Relaxed structures: amorphous Si76H18C6 at 2.363 g/cm³

A learned potential made each cell by melting and quenching, and DFT then relaxed it at 0 K.

A cell of the glass, at a fixed density (C7H20Si86), relaxed in r2SCAN+rVV10:
113
Lattice="12.0977 0 0 0 12.0977 0 0 0 12.0977" pbc="T T T"
Si 10.689 11.874 0.201
Si 9.346 3.077 0.31
Si 3.218 4.732 0.436
Si 2.297 0.103 0.554
Si 7.201 9.967 0.585
Si 7.241 3.899 0.837
Si 1.296 3.573 0.933
Si 8.651 6.907 0.988
Si 2.122 9.928 1.122
Si 10.794 9.792 1.241
Si 7.41 12.061 1.446
Si 5.407 8.785 1.473
Si 0.052 5.399 1.567
H 0.904 6.595 1.859
Si 8.759 8.972 1.931
Si 5.358 0.734 1.988
Si 1.944 1.707 2.253
Si 10.62 0.566 2.359
Si 7.702 5.536 2.449
Si 3.993 5.65 2.43
Si 10.078 2.787 2.471
Si 6.358 2.694 2.574
Si 0.453 10.126 2.721
Si 5.915 6.973 2.789
Si 3.714 9.715 2.762
H 2.813 6.269 3.111
Si 8.765 11.666 3.275
Si 0.493 0.323 3.405
Si 11.449 4.306 3.471
Si 4.797 3.929 3.687
H 3.276 8.668 3.732
H 0.586 9.035 3.735
Si 4.492 11.657 3.804
Si 8.186 2.773 4.033
Si 3.192 2.4 4.147
Si 9.33 4.992 4.069
H 10.62 7.13 4.112
Si 8.121 9.558 4.062
H 2.236 4.517 5.034
Si 6.037 7.428 5.044
H 1.948 10.214 5.033
Si 6.172 10.534 5.005
C 3.698 0.815 5.055
Si 8.922 0.911 5.127
H 11.001 10.921 5.129
C 0.448 1.017 5.17
Si 0.33 2.953 5.195
C 2.111 3.462 5.304
H 4.797 8.171 5.398
Si 5.465 5.232 5.468
Si 10.778 7.671 5.501
Si 9.907 9.787 5.525
Si 7.412 4.071 5.909
H 1.166 7.781 5.95
Si 11.02 0.32 5.969
Si 2.066 0.385 5.992
C 1.882 10.615 6.048
H 0.495 6.167 6.19
Si 5.146 1.134 6.328
H 2.509 3.338 6.322
C 0.298 7.237 6.344
Si 9.351 5.166 6.376
Si 7.268 12.075 6.389
H 0.929 10.287 6.477
H 2.686 10.156 6.627
C 9.483 6.989 6.714
Si 7.783 7.814 6.706
Si 11.118 3.743 6.998
Si 8.415 10.142 7.247
Si 5.327 10.083 7.283
Si 6.174 2.861 7.418
H 3.479 7.365 7.437
Si 5.003 4.845 7.698
H 12.096 4.54 7.808
H 1.995 5.71 7.838
C 0.043 7.553 7.826
H 0.138 8.636 7.966
Si 7.955 1.506 8.142
Si 4.607 8.063 8.124
Si 4.439 0.003 8.209
Si 2.385 1.049 8.204
Si 6.444 6.618 8.192
Si 11.017 12.024 8.241
H 2.03 8.98 8.325
Si 10.199 2.142 8.409
Si 10.366 7.207 8.388
H 0.782 7.101 8.492
Si 2.954 5.21 8.85
Si 9.155 11.078 9.262
Si 0.968 11.705 9.291
Si 6.469 10.314 9.395
Si 2.475 3.031 9.507
Si 2.17 9.725 9.591
Si 7.53 5.472 9.885
Si 9.897 5.513 9.931
Si 9.929 8.975 9.858
Si 4.426 9.342 10.017
Si 5.572 0.15 10.214
Si 7.306 1.584 10.274
Si 10.54 3.367 10.37
Si 7.767 8.927 10.682
Si 6.405 3.648 10.768
Si 0.623 2.858 10.936
Si 2.874 6.431 10.998
Si 4.179 3.108 11.171
Si 0.503 0.579 11.297
Si 1.551 8.418 11.399
Si 6.943 6.952 11.484
Si 4.738 7.696 11.624
Si 11.359 8.359 11.62
Si 8.72 0.908 11.927
Si 4.332 0.904 12.005
Si 10.588 6.234 12.081

A cell of the glass, at a fixed density (C6H20Si84), relaxed in r2SCAN+rVV10:
110
Lattice="11.9876 0 0 0 11.9876 0 0 0 11.9876" pbc="T T T"
Si 7.927 7.04 0.01
Si 5.987 1.612 0.192
Si 4.001 8.149 0.214
Si 6.615 10.048 0.433
Si 1.006 1.093 0.612
Si 11.535 8.36 0.685
Si 8.848 10.58 0.676
Si 1.563 4.491 0.783
Si 9.551 5.617 0.772
Si 4.961 11.602 0.784
H 11.63 1.078 1.214
Si 6.15 7.949 1.192
Si 9.276 3.348 1.258
Si 2.481 2.498 1.599
Si 1.03 9.744 1.8
Si 7.346 2.27 2.02
Si 5.136 5.141 2.212
Si 10.855 6.778 2.243
H 10.34 3.221 2.267
Si 3.036 8.567 2.27
H 6.552 5.506 2.53
H 4.303 6.351 2.453
Si 0.732 5.49 2.653
H 10.2 0.914 2.804
H 11.979 2.524 2.83
Si 8.939 10.534 2.979
Si 5.092 11.179 3.022
Si 7.335 0.199 3.262
H 1.504 11.54 3.318
C 4.278 9.449 3.438
C 0.825 10.675 3.426
Si 5.774 8.276 3.453
H 11.816 11.097 3.549
Si 2.301 6.831 3.647
H 0.432 4.521 3.744
H 10.216 10.654 3.702
C 10.418 1.37 3.775
C 11.776 2.01 3.768
H 0.56 1.25 3.905
Si 2.979 2.134 3.892
H 9.632 2.101 3.979
Si 4.575 3.743 3.984
H 9.933 4.161 3.986
Si 6.809 3.302 4.132
Si 7.541 9.392 4.402
H 10.341 0.593 4.535
Si 10.638 7.178 4.531
H 11.893 2.747 4.561
Si 3.881 0.172 4.706
C 1.252 9.871 4.67
Si 3.152 9.918 4.925
Si 0.799 8.025 4.973
Si 9.794 5.078 5.145
Si 3.771 5.616 5.059
Si 5.751 6.8 5.194
Si 7.279 1.354 5.293
Si 7.422 5.163 5.41
H 0.903 10.426 5.558
Si 9.128 8.378 5.755
H 11.682 1.376 6.001
H 9.873 9.636 6.119
Si 2.303 2.325 6.156
Si 6.558 10.383 6.299
Si 5.432 0.453 6.396
C 3.438 8.957 6.525
Si 5.259 8.501 6.735
Si 2.032 7.696 6.911
Si 8.783 1.033 7.015
Si 10.775 4.178 7.05
Si 10.904 1.803 7.186
Si 4.154 3.437 7.222
Si 1.061 4.065 7.161
Si 2.798 5.548 7.2
H 11.659 10.56 7.176
Si 6.385 4.211 7.31
Si 2.292 0.346 7.604
Si 8.368 10.849 7.702
Si 8.614 7.336 7.822
Si 2.908 9.999 8.019
Si 7.604 2.549 8.381
Si 11.548 9.842 8.477
Si 4.492 0.793 8.583
Si 6.444 7.844 8.602
Si 0.417 1.023 8.813
Si 9.815 5.496 8.753
Si 5.847 5.709 9.04
Si 1.316 8.514 8.967
Si 9.478 9.127 8.977
Si 1.226 3.116 9.286
Si 4.585 10.621 9.42
Si 3.494 3.035 9.538
Si 3.62 5.393 9.456
Si 7.767 11.532 9.761
Si 6.381 1.359 9.902
Si 8.659 3.833 9.922
Si 6.518 9.608 10.154
Si 11.688 11.337 10.237
Si 10.994 5.88 10.729
Si 7.027 5.164 10.92
Si 0.853 7.349 10.983
Si 9.655 0.151 11.085
Si 0.01 3.841 11.096
H 0.878 1.81 11.304
Si 10.03 2.501 11.258
Si 9.503 8.742 11.378
Si 3.526 10.382 11.423
Si 2.847 6.205 11.523
Si 4.062 2.741 11.847
Si 1.361 10.969 11.858
Si 4.959 4.83 11.951

A cell of the glass, at a fixed density (C7H20Si85), relaxed in r2SCAN+rVV10:
112
Lattice="12.0526 0 0 0 12.0526 0 0 0 12.0526" pbc="T T T"
H 4.653 9.263 0.239
Si 6.782 11.593 0.242
Si 7.751 7.118 0.329
Si 0.548 6.409 0.446
Si 10.339 11.922 0.548
Si 5.953 5.65 0.72
Si 10.206 9.641 0.838
Si 4.651 0.307 0.927
Si 0.398 0.727 0.965
Si 8.412 2.99 0.953
Si 1.049 4.28 1.097
Si 4.776 2.634 1.172
Si 1.978 9.782 1.313
Si 8.405 0.753 1.373
Si 2.297 7.508 1.494
H 5.927 8.184 1.878
Si 6.551 3.83 2.048
Si 3.119 3.958 2.088
Si 4.081 6.107 2.054
Si 9.028 6.369 2.139
Si 11.229 7.165 2.14
Si 11.932 9.447 2.349
Si 9.601 4.051 2.545
Si 3.581 10.963 2.559
Si 8.795 9.365 2.692
Si 11.82 4.038 2.956
Si 6.554 8.516 3.183
Si 0.622 0.927 3.289
Si 8.031 0.942 3.644
Si 2.063 7.89 3.865
Si 7.672 6.687 4.024
Si 5.138 10.114 4.079
Si 11.314 11.372 4.217
Si 2.508 0.031 4.301
Si 2.803 3.364 4.325
Si 6.925 4.431 4.29
Si 11.413 5.884 4.275
Si 4.3 6.962 4.267
Si 10.211 8.133 4.266
Si 9.034 11.007 4.27
Si 5.949 0.295 4.398
Si 8.796 3.01 4.517
Si 0.525 2.777 4.71
Si 0.299 9.298 4.841
Si 4.115 1.563 5.127
H 5.678 4.183 5.082
C 8.808 7.428 5.332
Si 1.213 6.447 5.489
Si 3.185 5.209 5.662
Si 9.759 5.939 5.988
C 8.367 10.417 5.952
Si 1.964 10.584 6.002
Si 4.093 9.648 6.176
Si 10.375 2.43 6.275
H 6.468 8.429 6.253
Si 7.083 11.755 6.345
Si 11.27 0.275 6.357
H 6.798 5.79 6.418
Si 7.927 8.652 6.421
H 4.804 7.333 6.904
H 3.03 7.512 6.957
Si 7.893 5.063 7.147
Si 11.591 6.977 7.051
C 3.986 8.018 7.113
Si 9.777 10.787 7.127
Si 8.371 1.402 7.271
Si 4.715 2.196 7.358
Si 3.248 3.933 7.692
Si 5.443 10.782 7.696
Si 1.071 11.975 7.711
Si 6.857 3.052 7.771
Si 10.385 8.726 7.991
Si 1.526 2.284 8.102
Si 11.493 3.36 8.168
H 4.035 8.29 8.165
C 8.505 8.322 8.171
H 5.536 6.065 8.551
H 6.023 9.719 8.577
H 1.527 5.538 8.841
Si 0.042 5.571 8.768
Si 7.945 6.654 8.823
H 1.538 8.273 8.858
Si 4.767 0.458 9.029
H 5.732 7.726 9.117
Si 8.651 11.825 9.061
C 6.105 6.71 9.228
H 2.784 9.335 9.551
H 2.917 7.56 9.729
C 2.231 8.405 9.693
Si 8.456 9.507 9.661
Si 0.146 11.046 9.797
Si 3.423 4.374 10.009
Si 6.949 2.965 10.075
Si 6.785 0.647 10.214
Si 10.705 2.648 10.215
H 5.902 6.378 10.247
Si 10.811 9.137 10.28
Si 10.423 0.37 10.356
Si 2.226 2.415 10.351
H 2.755 5.58 10.581
Si 11.305 6.825 10.604
H 1.682 8.457 10.631
H 4.743 9.741 10.592
Si 9.083 6.12 10.761
Si 8.881 3.815 10.936
Si 3.408 0.481 10.952
H 4.831 8.025 11.051
Si 5.262 3.944 11.317
C 5.13 9.034 11.332
Si 6.995 9.277 11.576
Si 1.587 11.271 11.622
Si 0.411 2.647 11.725

A cell of the glass, at a fixed density (C7H20Si85), relaxed in r2SCAN+rVV10:
112
Lattice="12.0526 0 0 0 12.0526 0 0 0 12.0526" pbc="T T T"
Si 3.216 1.104 0.059
H 5.774 2.541 0.086
Si 8.57 4.025 0.252
Si 3.646 8.424 0.285
Si 5.179 6.304 0.368
Si 5.464 10.587 0.403
Si 8.609 6.31 0.519
Si 4.463 2.959 0.663
H 9.471 1.542 0.783
H 7.345 3.359 0.763
Si 10.425 10.512 0.913
Si 1.843 9.728 0.963
H 7.735 1.013 1.218
Si 5.766 8.38 1.339
Si 3.499 11.317 1.356
Si 0.369 1.501 1.645
Si 11.717 7.301 1.555
Si 10.285 0.677 1.676
H 6.068 1.155 1.726
Si 1.444 5.81 1.734
C 7.049 0.775 2.029
Si 0.219 3.781 2.036
Si 9.994 4.208 2.092
Si 4.851 4.721 2.113
Si 8.762 9.588 2.206
Si 6.911 10.978 2.23
Si 12.036 9.456 2.253
Si 9.784 6.489 2.506
H 4.606 2.027 3.062
Si 1.123 0.372 3.645
Si 5.543 8.728 3.648
Si 3.007 11.057 3.592
Si 7.414 1.481 3.714
Si 8.475 3.55 3.71
Si 6.494 4.843 3.74
Si 2.181 6.617 3.845
Si 10.092 0.776 4.031
Si 3.474 4.621 4.027
C 6.284 10.455 3.972
Si 3.208 8.759 4.076
C 9.315 9.478 4.075
Si 0.388 3.734 4.311
Si 9.002 7.63 4.342
Si 5.203 1.748 4.408
Si 11.156 9.978 4.403
C 11.595 11.79 4.538
Si 6.784 6.987 4.553
Si 2.19 2.294 4.666
C 8.448 0.312 4.791
Si 7.974 10.556 4.832
Si 4.959 11.543 4.805
Si 0.282 5.883 5.087
Si 10.795 2.576 5.358
Si 5.424 3.709 5.61
Si 9.212 4.157 5.831
H 11.715 8.06 5.822
Si 10.088 6.321 5.914
Si 0.131 0.819 6.028
C 11.615 9.132 6.021
H 7.843 10.165 6.255
Si 3.121 9.209 6.369
Si 8.064 0.879 6.543
H 10.691 9.222 6.619
Si 7.43 3.117 6.804
Si 6.398 7.071 6.826
H 6.771 0.222 6.905
Si 2.353 2.261 6.961
Si 4.571 10.954 7.005
H 7.104 8.367 7.071
Si 0.935 5.48 7.225
Si 0.967 9.535 7.207
Si 4.236 7.556 7.42
Si 3.983 3.831 7.463
H 9.744 11.41 7.558
C 9.313 0.332 7.817
H 10.125 1.051 7.949
H 0.081 6.485 7.949
Si 0.914 11.743 7.932
Si 3.131 0.382 8.096
Si 3.001 5.802 8.052
Si 0.584 3.361 8.189
H 7.603 10.106 8.167
Si 9.643 6.37 8.254
Si 6.214 10.317 8.64
Si 7.349 5.953 8.664
H 8.808 0.222 8.779
Si 10.58 4.283 8.938
Si 7.136 3.66 9.026
Si 0.649 8.446 9.256
Si 4.909 8.548 9.35
Si 4.944 3.164 9.453
Si 10.456 8.064 9.709
Si 1.696 6.484 9.873
Si 4.303 0.944 10.061
Si 0.162 11.886 10.116
Si 9.035 3.124 10.229
H 9.327 1.673 10.337
H 8.787 10.849 10.265
H 10.74 11.848 10.251
Si 1.398 3.406 10.44
Si 6.349 7.117 10.451
Si 6.191 11.739 10.502
H 7.405 0.559 10.637
Si 11.975 5.118 10.584
Si 3.619 10.004 10.59
Si 1.287 9.994 10.793
Si 3.548 4.187 10.99
Si 9.321 9.684 11.012
Si 1.043 1.426 11.515
Si 10.708 6.736 11.612
Si 2.785 6.233 11.916
Si 7.663 8.306 12.005

A cell of the glass, at a fixed density (C7H20Si85), relaxed in r2SCAN+rVV10:
112
Lattice="12.0526 0 0 0 12.0526 0 0 0 12.0526" pbc="T T T"
Si 11.638 9.549 0.013
Si 4.981 11.018 0.118
Si 1.129 2.825 0.318
Si 9.36 10.169 0.326
H 6.422 10.828 0.432
H 10.901 0.657 0.691
Si 10.956 2.142 0.738
Si 5.963 4.063 0.794
Si 4.327 7.776 0.931
Si 8.305 8.191 1.025
H 7.469 0.673 1.112
Si 3.033 5.846 1.211
Si 3.339 9.875 1.426
H 9.309 11.14 1.425
Si 4.519 2.425 1.555
Si 0.89 6.42 1.915
Si 9.385 5.091 1.962
Si 2.63 3.704 2.108
Si 6.369 7.556 2.067
H 1.17 0.146 2.176
C 7.666 0.684 2.191
Si 11.814 8.456 2.214
H 10.822 11.589 2.221
H 8.747 0.781 2.326
H 7.37 10.579 2.328
Si 7.103 5.284 2.398
H 5.055 1.57 2.637
H 7.214 1.596 2.591
Si 9.83 7.268 2.608
H 0.362 1.566 2.82
Si 10.615 3.254 2.774
C 7.122 11.49 2.876
C 0.556 0.506 3.016
H 6.03 11.522 2.964
Si 0.612 4.385 3.103
C 11.342 11.725 3.164
H 3.851 0.206 3.68
H 10.634 0.169 3.846
Si 2.794 9.649 3.785
H 3.194 1.834 3.905
Si 2.242 7.387 3.86
H 7.529 11.369 3.886
Si 11.781 10.09 3.985
Si 4.265 4.049 4.11
C 3.257 0.837 4.345
Si 5.915 7.925 4.279
Si 6.558 4.135 4.383
Si 4.199 6.337 4.512
Si 1.532 0.262 4.573
H 9.533 9.474 4.577
H 7.442 0.978 4.714
C 1.388 10.456 4.806
Si 9.488 6.685 4.871
Si 9.978 2.632 4.972
H 5.685 0.475 5.236
Si 7.741 2.309 5.242
Si 4.616 9.562 5.197
C 10.424 9.682 5.197
H 3.785 0.948 5.29
Si 0.62 4.892 5.327
Si 10.424 4.741 5.779
Si 0.994 7.125 5.798
Si 7.527 7.426 5.859
Si 10.908 8.033 6.038
Si 5.624 11.408 6.192
Si 3.869 3.537 6.346
Si 6.725 5.373 6.387
Si 0.754 1.262 6.511
Si 9.993 10.971 6.543
Si 1.534 10.052 6.673
Si 10.535 1.222 6.804
Si 1.604 3.389 6.777
Si 4.406 5.754 6.857
Si 3.522 8.738 7.116
Si 7.658 10.891 7.201
Si 7.623 2.301 7.626
Si 2.268 6.746 7.724
Si 7.266 8.687 7.818
Si 5.218 2.367 7.999
Si 11.569 9.948 7.979
Si 2.085 11.964 7.981
Si 4.411 0.181 8.05
Si 8.135 4.545 8.064
Si 10.407 5.055 8.082
Si 10.763 7.649 8.423
Si 1.952 4.551 8.744
Si 5.164 8.756 8.81
Si 7.703 0.306 9.033
Si 11.083 3.003 9.212
Si 4.992 5.69 9.226
Si 8.896 8.564 9.437
Si 0.57 1.114 9.508
Si 3.878 3.593 9.608
Si 2.099 8.044 9.682
Si 2.326 10.359 9.823
Si 4.644 10.731 9.864
Si 11.479 11.196 9.902
Si 7.118 5.279 10.007
Si 6.022 1.583 10.147
Si 9.177 10.892 10.185
Si 12.018 7.835 10.477
Si 0.629 4.173 10.563
Si 4.21 7.485 10.601
Si 9.641 3.043 11.089
Si 8.38 6.948 11.073
Si 7.309 3.229 11.164
Si 1.984 0.92 11.413
Si 4.209 4.94 11.467
Si 4.316 1.119 11.686
Si 9.853 5.255 11.762
Si 12.021 5.983 11.776
Si 1.615 10.715 12.033
